Relaxed structures from a DFT study of Sc substituting for Al at the Σ5 (310)[001] symmetric tilt grain boundary in L12 Al3Sc

They can include metastable forms and reference structures, such as a clean host or a free molecule. Learned potentials proposed many of the starting structures, and made any amorphous part.

A slab (Al131Sc45), relaxed in r2SCAN with the first 24 atoms held:
176
Lattice="8.1732 0 0 4.0866 12.923 0 0 0 42.1" pbc="T T F"
Al 3.065 2.261 19.645
Al 7.152 2.261 19.645
Al 3.065 8.894 19.55
Al 7.152 8.894 19.55
Sc 5.108 10.706 20.662
Sc 9.195 10.706 20.662
Al 7.152 12.741 20.888
Al 11.238 12.741 20.888
Sc 5.108 3.992 20.997
Sc 9.195 3.992 20.997
Al 3.065 6.126 21.046
Al 7.152 6.126 21.046
Al 3.065 8.679 22.084
Al 7.152 8.679 22.084
Al 3.065 2.187 22.296
Al 7.152 2.187 22.296
Al 5.108 6.667 22.637
Al 9.195 6.667 22.637
Al 1.022 0.276 22.675
Al 5.108 0.276 22.675
Al 3.065 4.716 23.289
Al 7.152 4.716 23.289
Sc 7.152 11.261 23.374
Sc 11.238 11.261 23.374
Al 5.306 6.975 6.332
Al 9 6.974 6.332
Sc 3.067 8.993 6.574
Sc 7.152 9.222 6.583
Al 5.7 4.416 7.32
Al 8.605 4.418 7.32
Al 5.061 10.864 7.599
Al 9.246 10.866 7.595
Sc 3.067 5.869 7.681
Al 7.153 12.504 8.034
Al 11.24 12.594 8.09
Al 7.153 6.571 8.201
Sc 1.035 1.733 8.61
Sc 5.095 1.733 8.613
Al 5.006 8.245 8.7
Al 9.297 8.247 8.7
Al 7.153 10.027 9.388
Al 11.239 10.093 9.396
Al 3.063 3.612 9.477
Al 7.15 3.602 9.473
Al 5.107 12.041 10.05
Al 9.197 12.04 10.05
Sc 5.126 5.587 10.109
Sc 9.179 5.587 10.108
Al 3.065 1.023 10.623
Al 7.152 1.026 10.619
Al 3.066 7.5 10.631
Al 7.154 7.537 10.752
Al 1.042 2.969 11.328
Al 5.088 2.969 11.329
Sc 5.103 9.436 11.428
Sc 9.203 9.437 11.427
Al 3.066 4.917 12.029
Al 7.152 4.91 12.028
Al 7.153 11.386 11.982
Al 11.24 11.385 11.988
Sc 1.019 0.387 12.622
Sc 5.112 0.387 12.622
Al 5.101 6.849 12.679
Al 9.205 6.849 12.679
Al 3.066 2.334 13.273
Al 7.152 2.336 13.27
Al 3.065 8.783 13.33
Al 7.152 8.802 13.348
Sc 5.109 4.269 13.98
Sc 9.195 4.269 13.98
Al 5.111 10.738 13.964
Al 9.195 10.738 13.963
Al 3.066 6.205 14.624
Al 7.153 6.212 14.617
Al 7.152 12.671 14.578
Al 11.239 12.669 14.58
Al 1.02 1.686 15.221
Al 5.11 1.687 15.221
Sc 5.108 8.148 15.279
Sc 9.198 8.148 15.28
Al 3.066 3.634 15.906
Al 7.152 3.638 15.908
Al 7.152 10.092 15.92
Al 11.239 10.091 15.919
Sc 5.108 12.041 16.53
Sc 9.196 12.041 16.53
Al 5.109 5.573 16.61
Al 9.196 5.573 16.61
Al 3.065 1.034 17.152
Al 7.151 1.035 17.153
Al 3.065 7.466 17.225
Al 7.152 7.464 17.225
Sc 1.023 2.971 17.77
Sc 5.108 2.971 17.77
Al 5.109 9.495 17.873
Al 9.195 9.495 17.872
Al 7.152 11.414 18.506
Al 11.24 11.412 18.506
Al 3.066 4.869 18.623
Al 7.152 4.87 18.622
Al 1.021 0.453 19.177
Al 5.109 0.453 19.177
Sc 5.109 6.912 19.229
Sc 9.196 6.912 19.229
Al 1.021 2.923 23.929
Al 5.107 2.923 23.929
Al 5.109 9.308 23.863
Al 9.196 9.308 23.864
Sc 3.065 7.354 24.645
Sc 7.152 7.353 24.644
Al 3.065 0.915 24.686
Al 7.151 0.915 24.686
Al 5.107 5.43 25.287
Al 9.195 5.43 25.287
Al 5.109 11.904 25.281
Al 9.196 11.904 25.281
Al 7.152 9.946 25.919
Al 11.239 9.946 25.919
Sc 3.063 3.516 25.958
Sc 7.15 3.516 25.958
Al 1.021 1.565 26.587
Al 5.107 1.565 26.587
Al 5.109 8.012 26.575
Al 9.195 8.012 26.576
Al 3.064 6.08 27.248
Al 7.15 6.079 27.248
Sc 7.152 12.541 27.222
Sc 11.239 12.541 27.221
Al 5.107 4.146 27.903
Al 9.194 4.146 27.903
Al 5.108 10.598 27.869
Al 9.195 10.598 27.869
Al 3.064 2.208 28.544
Al 7.151 2.208 28.544
Sc 3.065 8.655 28.533
Sc 7.152 8.655 28.533
Al 1.022 0.277 29.169
Al 5.109 0.277 29.169
Al 5.108 6.727 29.18
Al 9.195 6.727 29.18
Al 7.152 11.25 29.813
Al 11.239 11.25 29.813
Sc 3.065 4.791 29.866
Sc 7.151 4.791 29.866
Al 1.022 2.85 30.499
Al 5.109 2.85 30.499
Al 5.108 9.302 30.47
Al 9.195 9.302 30.47
Sc 3.065 0.908 31.114
Sc 7.152 0.908 31.114
Al 3.065 7.376 31.181
Al 7.151 7.376 31.181
Al 5.109 11.907 31.744
Al 9.196 11.907 31.744
Al 5.109 5.422 31.834
Al 9.195 5.422 31.834
Sc 7.152 9.974 32.369
Sc 11.239 9.974 32.369
Al 3.064 3.472 32.478
Al 7.151 3.472 32.478
Al 1.022 1.52 33.117
Al 5.109 1.52 33.117
Al 5.107 8.034 33.09
Al 9.194 8.034 33.09
Sc 3.064 6.076 33.779
Sc 7.151 6.076 33.779
Al 7.152 12.477 33.857
Al 11.239 12.477 33.857
Al 5.108 4.103 34.297
Al 9.195 4.103 34.297
Al 5.11 10.725 34.255
Al 9.197 10.725 34.255
Sc 3.065 2.188 35.085
Sc 7.151 2.188 35.084
Al 1.02 0.213 35.593
Al 5.107 0.213 35.593
